Relaxed structures: P41212 SiO2(100) on Ibam Na3AgO2(112)

2 cells of SiO2(100) on 1 of Na3AgO2(112), with [001] along [11-1]; the film is strained by +2.7% and −2.5% in the plane and +0.1% along its normal. The learned potential PET-MAD placed the film on the substrate, for up to three pairs of terminations. DFT then relaxed up to 6 Å on each side of the interface, with the rest of the substrate held and the rest of the film rigid, and the same atoms of each slab alone.

The interface (18 Ag, 54 Na, 100 O and 32 Si atoms), relaxed in r2SCAN+rVV10:
204
Lattice="6.6942 0 0 -0.1982 10.1508 0 0 0 56" pbc="T T F"
Na 0.144 3.982 6.994
O 0.188 6.02 7.89
Na 4.751 6.82 8.017
O 5.935 2.671 8.468
Ag 5.578 0.669 8.648
Ag 2.024 5.694 8.72
Na 0.311 8.139 8.748
Na 3.743 3.132 8.808
O 4.835 8.867 9.09
Na 2.734 9.988 9.397
Na 5.984 4.714 9.525
O 3.821 5.395 9.697
O 2.609 1.895 10.338
Na 0.423 2.441 10.446
Na 3.6 7.61 10.552
O 1.476 8.572 10.803
Ag 0.891 6.603 11.228
Na 5.87 9.151 11.218
Ag 4.4 1.52 11.284
Na 2.579 4.045 11.27
O 0.3 4.639 11.605
Na 1.644 0.504 11.901
Na 4.838 5.595 11.889
O 6.17 1.129 12.269
O 4.555 7.776 12.694
Na 5.804 3.337 13.075
Na 2.357 8.412 13.075
O 3.664 4.303 13.375
Ag 3.087 2.33 13.724
Na 1.364 4.867 13.724
Ag 6.335 7.405 13.724
Na 4.612 9.943 13.724
O 2.51 0.356 14.072
Na 0.37 1.323 14.372
Na 3.618 6.398 14.372
O 1.417 7.03 14.75
O 0.041 3.518 15.193
Na 4.534 4.149 15.571
Na 1.087 9.225 15.571
O 5.84 0.04 15.87
Na 3.54 0.605 16.219
Ag 1.817 3.142 16.219
Na 0.094 5.68 16.219
Ag 5.065 8.218 16.219
O 4.488 6.245 16.568
Na 5.794 2.135 16.868
Na 2.348 7.211 16.868
O 3.593 2.767 17.245
O 2.018 9.406 17.689
Na 3.263 4.962 18.066
Na -0.183 10.038 18.066
O 1.124 5.928 18.366
Na 2.27 1.418 18.715
Ag 0.547 3.955 18.715
Na 5.518 6.493 18.715
Ag 3.795 9.031 18.715
O -0.031 1.982 19.064
Na 4.524 2.948 19.364
Na 1.078 8.024 19.364
O 5.571 8.655 19.741
O 4.194 5.143 20.185
Na 5.439 0.7 20.562
Na 1.993 5.775 20.562
O 3.3 1.666 20.862
Na 1 2.23 21.211
Ag 5.971 4.768 21.211
Na 4.247 7.306 21.211
Ag 2.524 9.844 21.211
O 1.947 7.87 21.56
Na 3.254 3.761 21.86
Na 6.502 8.836 21.86
O 1.052 4.393 22.237
O 6.37 0.881 22.68
Na 4.169 1.513 23.058
Na 0.723 6.588 23.058
O 5.278 7.554 23.358
Ag 1.452 0.506 23.707
Na 6.423 3.043 23.707
Ag 4.7 5.581 23.707
Na 2.977 8.119 23.707
O 4.123 3.608 24.055
Na 1.966 4.564 24.401
Na 5.228 9.653 24.37
O 3.232 0.147 24.719
O 1.625 6.738 25.201
Na 6.134 7.371 25.543
Na 2.946 2.335 25.578
O 0.819 3.287 25.993
Na 1.699 8.924 26.094
Ag 0.197 1.315 26.236
Na 5.197 3.87 26.185
Ag 3.398 6.343 26.2
O 6.087 9.487 26.54
Na 4.15 0.348 26.907
Na 0.688 5.397 27.049
O 5.198 5.993 27.151
O 4 2.596 27.687
Na 4.881 8.076 28.049
O 2.68 9.144 28.128
Na 1.854 2.914 28.163
Na 0.477 9.638 28.559
Ag 2.24 7.286 28.709
Ag 5.696 2.053 28.759
Na 4.346 4.761 28.859
O 1.692 5.38 29.406
O 0.985 1.435 29.656
Na 3.363 10.003 30.07
O 5.158 8.727 30.156
O 4.907 3.587 30.755
Si 1.159 5.67 30.899
Si 0.925 0.907 31.158
Na 2.836 3.4 31.227
O 0.051 6.821 31.151
Si 6.128 8.339 31.328
O 0.678 9.436 31.307
O 0.718 4.18 31.426
Si 6.067 3.322 31.782
O 2.414 1.21 31.854
O 2.439 5.995 31.884
O 6.488 1.734 31.967
O 5.532 8.447 32.859
O 5.76 3.767 33.32
Si 2.865 1.27 33.425
Si 2.673 6.357 33.441
O 3.298 2.831 33.592
O 3.067 7.912 33.595
O 4.085 0.248 33.672
Si 4.354 8.849 33.879
O 3.851 5.405 34.001
Si 4.399 3.902 34.135
O 1.36 6.065 34.331
O 1.594 0.955 34.359
O 4.792 8.665 35.429
O 4.731 3.569 35.667
Si 1.118 0.761 35.893
Si 1.019 5.836 35.893
O 0.619 4.289 36.11
O 0.52 9.365 36.11
O 6.582 1.748 36.251
O 6.483 6.824 36.251
Si 6.106 3.28 36.457
Si 6.007 8.356 36.457
O 2.395 1.089 36.824
O 2.296 6.164 36.824
O 5.675 3.505 37.995
O 5.576 8.58 37.995
Si 2.8 1.282 38.371
Si 2.701 6.357 38.371
O 3.198 2.829 38.588
O 3.099 7.905 38.588
O 4.03 0.293 38.73
O 3.931 5.369 38.73
Si 4.406 3.837 38.935
Si 4.307 8.912 38.935
O 1.523 0.953 39.301
O 1.424 6.029 39.301
O 4.836 3.611 40.473
O 4.737 8.686 40.473
Si 1.118 0.761 40.849
Si 1.019 5.836 40.849
O 0.619 4.289 41.066
O 0.52 9.365 41.066
O 6.582 1.748 41.207
O 6.483 6.824 41.207
Si 6.106 3.28 41.413
Si 6.007 8.356 41.413
O 2.395 1.089 41.78
O 2.296 6.164 41.78
O 5.675 3.505 42.951
O 5.576 8.58 42.951
Si 2.8 1.282 43.328
Si 2.701 6.357 43.328
O 3.198 2.829 43.544
O 3.099 7.905 43.544
O 4.03 0.293 43.686
O 3.931 5.369 43.686
Si 4.406 3.837 43.892
Si 4.307 8.912 43.892
O 1.523 0.953 44.258
O 1.424 6.029 44.258
O 4.835 3.659 45.444
O 4.736 8.735 45.444
Si 1.149 0.81 45.823
Si 1.049 5.885 45.823
O 6.58 1.785 46.103
O 0.628 4.34 46.097
O 6.481 6.86 46.103
O 0.529 9.416 46.097
Si 6.13 3.3 46.348
Si 6.031 8.375 46.348
O 2.439 1.215 46.704
O 2.34 6.29 46.704
O 5.541 3.428 47.88
O 5.442 8.503 47.88
Si 2.45 1.164 48.371
Si 4.105 3.794 48.397
Si 2.351 6.24 48.371
Si 4.006 8.869 48.397
O 3.848 0.217 48.629
O 3.749 5.292 48.629
O 3.093 2.675 48.78
O 2.994 7.75 48.78
O 1.148 0.74 49.038
O 1.049 5.815 49.038

The slab of Ibam Na3AgO2(112) alone (18 Ag, 54 Na and 36 O atoms), relaxed in r2SCAN+rVV10:
108
Lattice="6.6942 0 0 -0.1982 10.1508 0 0 0 38.4" pbc="T T F"
Na 0.144 3.982 7.481
O 0.188 6.02 8.378
Na 4.751 6.82 8.505
O 5.935 2.671 8.956
Ag 5.578 0.669 9.136
Ag 2.024 5.694 9.208
Na 0.311 8.139 9.236
Na 3.743 3.132 9.295
O 4.835 8.867 9.578
Na 2.734 9.988 9.884
Na 5.984 4.714 10.013
O 3.821 5.395 10.184
O 2.609 1.895 10.826
Na 0.423 2.441 10.934
Na 3.6 7.61 11.04
O 1.476 8.572 11.291
Ag 0.891 6.603 11.716
Na 5.87 9.151 11.706
Ag 4.4 1.52 11.771
Na 2.579 4.045 11.757
O 0.3 4.639 12.093
Na 1.644 0.504 12.389
Na 4.838 5.595 12.376
O 6.17 1.129 12.757
O 4.555 7.776 13.181
Na 5.804 3.337 13.562
Na 2.357 8.412 13.562
O 3.664 4.303 13.862
Ag 3.087 2.33 14.211
Na 1.364 4.867 14.211
Ag 6.335 7.405 14.211
Na 4.612 9.943 14.211
O 2.51 0.356 14.56
Na 0.37 1.323 14.86
Na 3.618 6.398 14.86
O 1.417 7.03 15.237
O 0.041 3.518 15.681
Na 4.534 4.149 16.058
Na 1.087 9.225 16.058
O 5.84 0.04 16.358
Na 3.54 0.605 16.707
Ag 1.817 3.142 16.707
Na 0.094 5.68 16.707
Ag 5.065 8.218 16.707
O 4.488 6.245 17.056
Na 5.794 2.135 17.356
Na 2.348 7.211 17.356
O 3.593 2.767 17.733
O 2.018 9.406 18.177
Na 3.263 4.962 18.554
Na -0.183 10.038 18.554
O 1.124 5.928 18.854
Na 2.27 1.418 19.203
Ag 0.547 3.955 19.203
Na 5.518 6.493 19.203
Ag 3.795 9.031 19.203
O -0.031 1.982 19.552
Na 4.524 2.948 19.852
Na 1.078 8.024 19.852
O 5.571 8.655 20.229
O 4.194 5.143 20.672
Na 5.439 0.7 21.05
Na 1.993 5.775 21.05
O 3.3 1.666 21.35
Na 1 2.23 21.698
Ag 5.971 4.768 21.698
Na 4.247 7.306 21.698
Ag 2.524 9.844 21.698
O 1.947 7.87 22.047
Na 3.254 3.761 22.347
Na 6.502 8.836 22.347
O 1.052 4.393 22.725
O 6.37 0.881 23.168
Na 4.169 1.513 23.545
Na 0.723 6.588 23.545
O 5.278 7.554 23.845
Ag 1.452 0.506 24.194
Na 6.423 3.043 24.194
Ag 4.7 5.581 24.194
Na 2.977 8.119 24.194
O 4.123 3.608 24.543
Na 1.963 4.588 24.866
Na 5.237 9.653 24.867
O 3.228 0.137 25.243
O 1.605 6.787 25.663
Na 2.943 2.318 26.035
Na 6.132 7.399 26.025
O 0.787 3.278 26.339
Ag 0.204 1.31 26.704
Na 5.209 3.874 26.661
Ag 3.377 6.393 26.65
Na 1.713 8.908 26.717
O 6.107 9.494 27.145
Na 4.188 0.308 27.389
Na 0.666 5.492 27.522
O 5.165 6.018 27.611
O 3.963 2.518 28.256
Na 1.797 3.203 28.415
Na 4.846 8.079 28.531
O 2.746 9.2 28.869
Na 4.029 4.779 29.127
Ag 5.75 2.219 29.234
Na 0.572 9.922 29.175
Ag 2.209 7.254 29.316
O 1.849 5.253 29.498
Na 3.026 1.088 29.916
O 0.889 1.89 30.062
Na 0.917 3.941 30.942

The strained slab of P41212 SiO2(100) alone (64 O and 32 Si atoms), relaxed in r2SCAN+rVV10:
96
Lattice="6.6942 0 0 -0.1982 10.1508 0 0 0 32" pbc="T T F"
O 4.401 3.564 6.925
O 4.302 8.638 6.924
O 0.387 4.307 7.137
O 0.288 9.382 7.137
O 6.49 1.823 7.321
O 6.392 6.899 7.321
Si 0.844 0.7 7.498
Si 0.746 5.776 7.499
Si 5.764 3.323 7.562
Si 5.665 8.398 7.562
O 2.283 1.019 8.034
O 2.184 6.094 8.034
O 5.805 3.493 9.223
O 5.705 8.568 9.222
Si 2.847 1.248 9.558
Si 2.748 6.324 9.558
O 3.262 2.777 9.761
O 3.163 7.852 9.761
O 4.064 0.248 9.867
O 3.965 5.324 9.867
Si 4.473 3.796 10.086
Si 4.374 8.872 10.086
O 1.544 0.933 10.468
O 1.445 6.009 10.468
O 4.841 3.609 11.653
O 4.743 8.685 11.653
Si 1.129 0.76 12.022
Si 1.03 5.836 12.022
O 0.63 4.289 12.239
O 0.53 9.364 12.239
O 6.593 1.748 12.379
O 6.493 6.823 12.379
Si 6.116 3.28 12.586
Si 6.017 8.355 12.586
O 2.405 1.088 12.953
O 2.306 6.163 12.953
O 5.686 3.504 14.123
O 5.587 8.579 14.123
Si 2.811 1.281 14.5
Si 2.712 6.356 14.5
O 3.209 2.829 14.717
O 3.11 7.904 14.717
O 4.041 0.293 14.859
O 3.942 5.368 14.859
Si 4.417 3.836 15.064
Si 4.318 8.912 15.064
O 1.534 0.953 15.43
O 1.435 6.028 15.43
O 4.847 3.61 16.602
O 4.748 8.686 16.602
Si 1.129 0.76 16.978
Si 1.03 5.836 16.978
O 0.63 4.289 17.195
O 0.53 9.364 17.195
O 6.593 1.748 17.336
O 6.493 6.823 17.336
Si 6.116 3.28 17.542
Si 6.017 8.355 17.542
O 2.405 1.088 17.909
O 2.306 6.163 17.909
O 5.686 3.504 19.08
O 5.587 8.579 19.08
Si 2.811 1.281 19.457
Si 2.712 6.356 19.457
O 3.209 2.829 19.673
O 3.11 7.904 19.673
O 4.041 0.293 19.815
O 3.942 5.368 19.815
Si 4.417 3.836 20.021
Si 4.318 8.912 20.021
O 1.534 0.953 20.387
O 1.435 6.028 20.387
O 4.845 3.659 21.572
O 4.746 8.734 21.572
Si 1.159 0.809 21.952
Si 1.06 5.885 21.952
O 6.591 1.784 22.232
O 0.638 4.34 22.226
O 6.492 6.86 22.232
O 0.539 9.415 22.226
Si 6.141 3.299 22.477
Si 6.042 8.375 22.477
O 2.45 1.214 22.833
O 2.351 6.29 22.833
O 5.552 3.427 24.009
O 5.453 8.502 24.009
Si 2.461 1.164 24.5
Si 4.115 3.793 24.526
Si 2.362 6.239 24.5
Si 4.016 8.869 24.526
O 3.858 0.216 24.757
O 3.759 5.292 24.757
O 3.104 2.674 24.909
O 3.005 7.749 24.909
O 1.159 0.739 25.167
O 1.06 5.815 25.167

The interface (18 Ag, 54 Na, 100 O and 32 Si atoms), relaxed in r2SCAN+rVV10:
204
Lattice="6.6942 0 0 -0.1982 10.1508 0 0 0 57.6" pbc="T T F"
Na 0.144 3.982 6.749
O 0.188 6.02 7.645
Na 4.751 6.82 7.772
O 5.935 2.671 8.223
Ag 5.578 0.669 8.403
Ag 2.024 5.694 8.475
Na 0.311 8.139 8.503
Na 3.743 3.132 8.563
O 4.835 8.867 8.845
Na 2.734 9.988 9.152
Na 5.984 4.714 9.28
O 3.821 5.395 9.452
O 2.609 1.895 10.093
Na 0.423 2.441 10.201
Na 3.6 7.61 10.307
O 1.476 8.572 10.558
Ag 4.4 1.52 11.039
Na 2.579 4.045 11.025
Ag 0.891 6.603 10.983
Na 5.87 9.151 10.973
O 0.3 4.639 11.361
Na 4.838 5.595 11.644
Na 1.644 0.504 11.656
O 6.17 1.129 12.024
O 4.555 7.776 12.449
Na 5.804 3.337 12.83
Na 2.357 8.412 12.83
O 3.664 4.303 13.13
Ag 3.087 2.33 13.479
Na 1.364 4.867 13.479
Ag 6.335 7.405 13.479
Na 4.612 9.943 13.479
O 2.51 0.356 13.828
Na 0.37 1.323 14.128
Na 3.618 6.398 14.128
O 1.417 7.03 14.505
O 0.041 3.518 14.948
Na 4.534 4.149 15.326
Na 1.087 9.225 15.326
O 5.84 0.04 15.626
Na 3.54 0.605 15.975
Ag 1.817 3.142 15.975
Na 0.094 5.68 15.975
Ag 5.065 8.218 15.975
O 4.488 6.245 16.323
Na 5.794 2.135 16.623
Na 2.348 7.211 16.623
O 3.593 2.767 17.001
O 2.018 9.406 17.444
Na 3.263 4.962 17.821
Na -0.183 10.038 17.821
O 1.124 5.928 18.121
Na 2.27 1.418 18.47
Ag 0.547 3.955 18.47
Na 5.518 6.493 18.47
Ag 3.795 9.031 18.47
O -0.031 1.982 18.819
Na 4.524 2.948 19.119
Na 1.078 8.024 19.119
O 5.571 8.655 19.496
O 4.194 5.143 19.94
Na 5.439 0.7 20.317
Na 1.993 5.775 20.317
O 3.3 1.666 20.617
Na 1 2.23 20.966
Ag 5.971 4.768 20.966
Na 4.247 7.306 20.966
Ag 2.524 9.844 20.966
O 1.947 7.87 21.315
Na 3.254 3.761 21.615
Na 6.502 8.836 21.615
O 1.052 4.393 21.992
O 6.37 0.881 22.436
Na 4.169 1.513 22.813
Na 0.723 6.588 22.813
O 5.278 7.554 23.113
Ag 1.452 0.506 23.462
Na 6.423 3.043 23.462
Ag 4.7 5.581 23.462
Na 2.977 8.119 23.462
O 4.123 3.608 23.811
Na 5.241 9.659 24.033
Na 2.012 4.591 24.173
O 3.228 0.091 24.449
O 1.764 6.762 25.108
Na 6.213 7.391 25.233
Na 2.902 2.276 25.329
O 0.745 3.3 25.623
Na 5.127 3.936 25.901
Ag 0.159 1.357 26
Na 1.684 8.999 26.013
O 6.15 9.512 26.108
Ag 3.551 6.508 26.161
Na 4.033 10.127 26.482
Na 0.844 5.254 26.74
O 5.432 6.156 26.985
O 4.044 2.101 27.267
Na 6.291 8.232 27.903
Na 2.079 1.588 28.164
O 2.423 9.44 28.195
Ag 5.522 2.814 28.399
Na 4.987 5.529 29.008
Na 4.425 0.351 29.087
Ag 2.747 7.648 29.086
O -0.003 3.823 29.821
O 5.959 9.237 29.798
Na 1.414 9.909 30.323
O 3.089 6.012 30.423
Na 2.277 3.807 30.61
O 3.014 1.558 30.736
Si 6.045 3.598 31.274
Si 5.565 8.852 31.274
O 5.51 2.086 31.529
O 5.193 7.275 31.465
O 4.849 4.648 31.641
Si 4.088 6.11 31.675
Si 4.132 1.243 31.828
O 4.333 9.794 31.806
O 0.214 9.094 32.207
O 0.603 3.87 32.292
O 3.449 6.292 33.156
O 3.732 1.571 33.373
Si 0.669 9.258 33.747
O 1.31 0.653 33.936
Si 0.778 4.168 33.868
O 1.068 5.738 34.072
O 1.902 8.253 34.067
Si 2.347 6.707 34.26
Si 2.477 1.687 34.364
O 1.984 3.229 34.376
O 6.127 3.808 34.669
O 6.103 8.914 34.69
O 2.872 6.479 35.772
O 2.891 1.336 35.877
Si 5.784 3.614 36.23
Si 5.685 8.69 36.23
O 5.384 2.067 36.447
O 5.285 7.143 36.447
O 4.553 4.602 36.588
O 4.454 9.677 36.588
Si 4.176 1.058 36.794
Si 4.077 6.133 36.794
O 0.366 3.942 37.161
O 0.267 9.017 37.161
O 3.746 1.282 38.332
O 3.647 6.358 38.332
Si 0.772 4.135 38.709
Si 0.673 9.21 38.709
O 1.269 0.607 38.925
O 1.17 5.682 38.925
O 2.002 3.147 39.067
O 1.903 8.222 39.067
Si 2.477 1.615 39.273
Si 2.378 6.69 39.273
O 6.189 3.807 39.639
O 6.09 8.882 39.639
O 2.907 1.389 40.81
O 2.808 6.464 40.81
Si 5.784 3.614 41.187
Si 5.685 8.69 41.187
O 5.384 2.067 41.404
O 5.285 7.143 41.404
O 4.553 4.602 41.544
O 4.454 9.677 41.544
Si 4.176 1.058 41.751
Si 4.077 6.133 41.751
O 0.366 3.942 42.117
O 0.267 9.017 42.117
O 3.746 1.282 43.288
O 3.647 6.358 43.288
Si 0.772 4.135 43.665
Si 0.673 9.21 43.665
O 1.269 0.607 43.882
O 1.17 5.682 43.882
O 2.002 3.147 44.024
O 1.903 8.222 44.024
Si 2.477 1.615 44.229
Si 2.378 6.69 44.229
O 6.189 3.807 44.595
O 6.09 8.882 44.595
O 2.865 1.407 45.791
O 2.766 6.483 45.791
Si 5.689 3.601 46.1
Si 5.59 8.677 46.1
O 5.359 2.049 46.327
O 5.26 7.124 46.327
O 4.454 4.58 46.407
O 4.355 9.655 46.407
Si 4.146 1.048 46.717
Si 4.047 6.124 46.717
O 0.207 4.002 47.121
O 0.108 9.077 47.121
O 3.811 1.183 48.268
Si 1.225 4.271 48.279
O 3.711 6.259 48.268
Si 1.126 9.347 48.279
O 2.152 3.119 48.709
O 2.053 8.194 48.709
O 1.357 0.652 48.825
O 1.258 5.727 48.825
Si 2.67 1.634 49.38
Si 2.571 6.709 49.38
O 2.937 1.644 50.866
O 2.838 6.72 50.866
